Relaxed structures from a DFT study of gaseous CBr2I; name: dibromoiodomethyl radical

They can include metastable forms and fragments. An ion may have rearranged or come apart. Learned potentials proposed many of the starting structures.

The neutral form of CBr2I (2 Br, 1 C and 1 I atoms, doublet), relaxed in ωB97X-D3(BJ):
4
pbc="F F F"
C -0.022 -0.097 -0.145
Br 1.806 -0.082 -0.437
Br -1.029 1.258 -0.907
I -0.756 -1.079 1.489

The cation of CBr2I (2 Br, 1 C and 1 I atoms, charge +1, singlet), relaxed in ωB97X-D3(BJ):
4
pbc="F F F"
C 0.02 0.035 -0.015
Br 1.82 0.104 -0.076
Br -0.932 1.455 -0.586
I -0.908 -1.594 0.677

The anion of CBr2I (2 Br, 1 C and 1 I atoms, charge -1, singlet), relaxed in ωB97X-D3(BJ):
4
pbc="F F F"
C 0.401 0.129 -0.505
Br -0.82 1.673 -0.063
Br -0.872 -1.387 -0.894
I 1.291 -0.415 1.462
